Relaxed structures: I4/mcm Ir3Si(101) on P42/mnm RuO2(101)

2 cells of Ir3Si(101) on 2 of RuO2(101), with [11-1] along [10-1]; the film is strained by +1.5% and −3.7% in the plane and +1.6% along its normal. The learned potential PET-MAD placed the film on the substrate, for up to three pairs of terminations. DFT then relaxed up to 6 Å on each side of the interface, with the rest of the substrate held and the rest of the film rigid, and the same atoms of each slab alone.

The interface (36 Ir, 40 O, 20 Ru and 12 Si atoms), relaxed in r2SCAN+rVV10:
108
Lattice="0 5.4444 0 -8.9371 0 0 0 0 38.4" pbc="T T F"
O -7.642 0.45 6.866
O -3.173 0.45 6.866
O -7.996 3.17 6.87
O -3.527 3.17 6.87
Ru -8.822 1.675 7.604
Ru -4.353 1.675 7.604
Ru -6.814 4.398 7.603
Ru -2.346 4.398 7.603
O -5.369 0.045 8.35
O -0.9 0.045 8.35
O -5.801 2.767 8.354
O -1.333 2.767 8.354
O -8.072 1.488 9.361
O -3.604 1.488 9.361
O -7.565 4.212 9.36
O -3.097 4.212 9.36
Ru -6.683 2.61 10.117
Ru -2.215 2.61 10.117
Ru -4.488 5.331 10.116
Ru -0.019 5.331 10.116
O -5.842 1.01 10.909
O -1.373 1.01 10.909
O -5.329 3.731 10.908
O -0.86 3.731 10.908
O -7.572 2.433 11.893
O -3.104 2.433 11.893
O -8.068 5.155 11.893
O -3.599 5.155 11.893
Ru -6.703 0.831 12.673
Ru -2.234 0.831 12.673
Ru -4.469 3.554 12.673
Ru 0 3.554 12.673
O -5.331 1.945 13.427
O -1.369 4.669 13.431
O -0.853 1.939 13.457
O -5.851 4.661 13.453
O -7.552 0.669 14.45
O -3.082 0.672 14.449
O -8.088 3.391 14.448
O -3.611 3.395 14.45
Ru -8.919 1.767 15.243
Ru -4.494 1.777 15.208
Ru -6.717 4.49 15.238
Ru -2.2 4.498 15.216
O -5.324 0.155 15.946
O -0.779 0.122 15.966
O -5.907 2.852 15.954
O -1.376 2.877 15.964
O -3.659 1.593 16.97
O -3.03 4.315 16.982
O -8.09 1.621 17.055
O -7.536 4.346 17.055
Ru -2.301 2.656 17.71
Ru -4.381 5.393 17.707
Ru -6.728 2.719 17.818
Ru -8.894 5.431 17.835
O -1.462 1.067 18.3
O -5.239 3.816 18.321
O -5.824 1.061 18.485
O -0.875 3.779 18.51
Ir -1.11 0.867 20.196
Si -5.624 1.15 20.162
Ir -5.62 3.571 20.2
Si -1.112 3.884 20.184
Ir -3.599 5.358 20.426
Ir -8.004 2.599 20.505
Ir -3.146 2.646 20.586
Ir -7.668 5.341 20.635
Ir -1.097 2.429 22.342
Ir -5.557 5.157 22.338
Si -3.01 1.077 22.498
Si -7.463 3.798 22.538
Ir -5.093 2.416 22.602
Ir -0.644 5.122 22.604
Ir -7.55 1.406 22.897
Ir -3.082 4.14 22.88
Ir -4.24 0.572 24.513
Ir -8.712 3.295 24.528
Ir -2.224 2.306 24.849
Si -4.336 3.624 24.847
Ir -6.694 5.028 24.833
Si -8.813 0.903 24.853
Ir -6.282 2.326 25.075
Ir -1.814 5.048 25.075
Ir -4.162 2.113 26.782
Ir -8.631 4.835 26.782
Si -6.088 0.764 26.958
Ir -8.222 2.097 26.983
Si -1.619 3.486 26.958
Ir -3.754 4.819 26.983
Ir -1.749 1.103 27.329
Ir -6.218 3.825 27.329
Ir -7.346 0.339 28.953
Ir -2.878 3.062 28.953
Ir -5.337 2.074 29.237
Ir -0.868 4.796 29.237
Si -2.971 0.678 29.38
Si -7.439 3.4 29.38
Ir -0.429 2.046 29.455
Ir -4.898 4.768 29.455
Ir -7.243 1.836 31.246
Ir -2.774 4.558 31.246
Ir -2.323 1.846 31.404
Ir -6.792 4.569 31.404
Si -0.319 0.554 31.46
Si -4.788 3.276 31.46
Ir -4.753 0.925 31.552
Ir -0.284 3.647 31.552

The strained slab of I4/mcm Ir3Si(101) alone (36 Ir and 12 Si atoms), relaxed in r2SCAN+rVV10:
48
Lattice="0 5.4444 0 -8.9371 0 0 0 0 25.6" pbc="T T F"
Ir -1.142 0.722 7.139
Ir -5.611 3.444 7.139
Si -5.576 1.064 7.221
Si -1.108 3.787 7.221
Ir -8.03 2.519 7.323
Ir -3.562 5.242 7.323
Ir -3.16 2.538 7.484
Ir -7.629 5.26 7.483
Ir -1.081 2.309 9.232
Ir -5.55 5.031 9.233
Si -3.016 0.979 9.371
Ir -5.113 2.294 9.449
Si -7.485 3.701 9.37
Ir -0.645 5.016 9.449
Ir -7.565 1.309 9.772
Ir -3.097 4.032 9.772
Ir -4.218 0.525 11.385
Ir -8.686 3.247 11.385
Ir -2.209 2.252 11.707
Ir -6.677 4.975 11.707
Si -8.8 0.862 11.762
Si -4.332 3.584 11.762
Ir -6.259 2.264 11.951
Ir -1.791 4.986 11.951
Ir -4.139 2.051 13.659
Ir -8.608 4.773 13.659
Si -6.065 0.702 13.835
Si -1.596 3.424 13.835
Ir -8.199 2.034 13.86
Ir -3.731 4.757 13.86
Ir -1.726 1.04 14.206
Ir -6.195 3.763 14.206
Ir -7.323 0.277 15.829
Ir -2.854 3 15.829
Ir -5.314 2.011 16.114
Ir -0.845 4.734 16.114
Si -2.948 0.616 16.256
Ir -0.406 1.984 16.332
Si -7.416 3.338 16.256
Ir -4.875 4.706 16.332
Ir -7.22 1.774 18.123
Ir -2.751 4.496 18.123
Si -0.296 0.492 18.337
Ir -2.3 1.784 18.281
Si -4.765 3.214 18.337
Ir -6.768 4.507 18.281
Ir -4.729 0.863 18.429
Ir -0.261 3.585 18.429
